Relaxed structures from a DFT study of a free-standing (010) film of 6 cation layers cut from polar orthorhombic (Pca21) Hf0.5Zr0.5O2; polar axis c, Hf and Zr in alternate planes, with 3 H2O taken up on each face per 27 Å² cell

They can include metastable forms, forms that only their symmetry keeps from distorting, and reference structures, such as a clean host or a free molecule. Many lattices were held, and may come from another functional. Learned potentials proposed many of the starting structures, and made any amorphous part.

A film (12 H, 6 Hf, 30 O and 6 Zr atoms), relaxed in r2SCAN+rVV10:
54
Lattice="5.0614 0 0 -0.0189 5.2481 0 0 0 33.3" pbc="T T F"
H 2.27 1.871 7.022
O 1.338 1.624 7.055
H 1.327 0.692 7.352
H 2.518 3.661 8.439
H 0.162 4.126 8.377
H 0.8 2.011 8.601
O 0.956 4.614 8.646
O 3.436 3.387 8.656
H 3.46 0.053 8.898
O 3.128 0.66 9.575
O 0.61 1.966 9.575
Zr 3.752 2.488 10.432
Hf 1.226 0.17 10.493
O 5.018 3.905 11.396
O 2.473 4.003 11.418
O 5.016 1.281 11.844
O 2.466 1.386 11.827
Hf 1.213 2.806 12.781
Zr 3.736 5.101 12.792
O 3.062 3.297 13.755
O 0.54 4.555 13.775
O 3.075 0.674 14.519
O 0.557 1.931 14.498
Hf 1.231 0.186 15.489
Zr 3.755 2.474 15.479
O 5.026 3.872 16.45
O 2.477 4.033 16.451
O 5.036 1.248 16.858
O 2.487 1.409 16.856
Hf 1.223 2.81 17.819
Zr 3.746 5.098 17.829
O 3.067 3.299 18.788
O 0.549 4.557 18.811
O 0.551 1.932 19.533
O 3.074 0.675 19.553
Hf 1.226 0.184 20.527
Zr 3.749 2.48 20.516
O 5.01 3.907 21.465
O 2.461 4.014 21.48
O 5.032 1.284 21.912
O 2.487 1.383 21.891
Hf 1.222 2.797 22.816
Zr 3.747 5.114 22.876
O 3.118 3.294 23.741
O 0.603 4.593 23.734
H 3.455 2.659 24.393
O 3.453 0.782 24.646
O 0.973 1.993 24.662
H 0.796 4.638 24.708
H 2.532 1.042 24.868
H 0.177 1.509 24.934
H 1.335 3.321 25.955
O 1.347 4.252 26.253
H 2.279 4.5 26.278

A film (12 H, 6 Hf, 30 O and 6 Zr atoms), relaxed in r2SCAN+rVV10:
54
Lattice="5.0614 0 0 -0.0189 5.2481 0 0 0 33.8" pbc="T T F"
O 1.343 1.614 7
H 2.276 1.861 6.981
H 1.329 0.681 7.295
H 0.155 4.114 8.32
H 2.508 3.651 8.385
H 0.791 1.998 8.544
O 3.427 3.378 8.6
O 0.949 4.602 8.59
H 3.449 0.037 8.846
O 3.116 0.65 9.518
O 0.598 1.954 9.518
Hf 1.216 0.158 10.437
Zr 3.741 2.476 10.376
O 5.007 3.893 11.341
O 2.462 3.992 11.364
O 5.004 1.269 11.788
O 2.455 1.376 11.772
Hf 1.201 2.795 12.727
Zr 3.724 5.091 12.739
O 3.047 3.287 13.701
O 0.525 4.543 13.721
O 0.541 1.92 14.442
O 3.059 0.664 14.465
Hf 1.215 0.174 15.436
Zr 3.739 2.463 15.425
O 5.009 3.861 16.397
O 2.46 4.023 16.399
O 5.019 1.236 16.803
O 2.47 1.397 16.803
Hf 1.205 2.798 17.764
Zr 3.728 5.087 17.778
O 3.051 3.287 18.735
O 0.528 4.543 18.758
O 3.056 0.664 19.507
O 0.53 1.92 19.474
Hf 1.202 0.172 20.471
Zr 3.733 2.47 20.467
O 4.994 3.893 21.424
O 2.441 3.995 21.416
O 5.016 1.271 21.847
O 2.453 1.363 21.85
Hf 1.217 2.793 22.792
Zr 3.722 5.112 22.794
O 3.179 3.205 23.597
O 0.576 4.563 23.719
H 0.835 5.229 24.38
O 0.986 1.864 24.574
H 3.345 3.1 24.556
O 3.357 0.505 24.668
H 2.567 1.044 24.868
H 0.321 2.166 25.207
H 3.739 4.495 25.804
O 3.948 3.601 26.179
H 3.254 3.422 26.819

A film (12 H, 6 Hf, 30 O and 6 Zr atoms), relaxed in r2SCAN+rVV10:
54
Lattice="5.0614 0 0 -0.0189 5.2481 0 0 0 34.4" pbc="T T F"
H 0.811 1.775 6.981
O 1.497 1.604 7.632
H 1.273 0.722 8.032
H 2.898 3.01 8.54
H 0.071 4.189 8.946
O 3.545 3.339 9.181
O 0.841 4.74 9.171
H 0.879 2.134 9.252
H 3.39 0.007 9.416
O 3.14 0.645 10.104
O 0.711 2.03 10.209
Hf 1.243 0.148 11.031
Zr 3.77 2.467 10.994
O 5.019 3.895 11.951
O 2.486 3.984 11.96
O 5.025 1.26 12.386
O 2.486 1.361 12.386
Hf 1.224 2.787 13.325
Zr 3.745 5.086 13.346
O 3.07 3.28 14.302
O 0.553 4.536 14.323
O 0.565 1.913 15.041
O 3.087 0.656 15.076
Hf 1.239 0.169 16.038
Zr 3.763 2.459 16.028
O 5.034 3.856 17
O 2.484 4.017 17
O 5.044 1.232 17.406
O 2.493 1.393 17.407
Hf 1.229 2.793 18.369
Zr 3.753 5.083 18.379
O 3.077 3.281 19.331
O 0.554 4.537 19.366
O 3.078 0.656 20.105
O 0.561 1.912 20.083
Hf 1.232 0.164 21.082
Zr 3.752 2.462 21.061
O 5.013 3.885 22.021
O 2.474 3.985 22.021
O 2.492 1.361 22.447
O 5.026 1.271 22.456
Hf 1.23 2.773 23.376
Zr 3.758 5.091 23.413
O 0.698 4.655 24.198
O 3.127 3.269 24.303
H 3.378 2.632 24.992
O 3.55 0.714 25.227
O 0.846 2.116 25.236
H 0.865 4.757 25.156
H 0.076 1.564 25.461
H 2.899 0.389 25.866
H 1.251 3.347 26.376
O 1.47 4.231 26.775
H 0.777 4.403 27.419
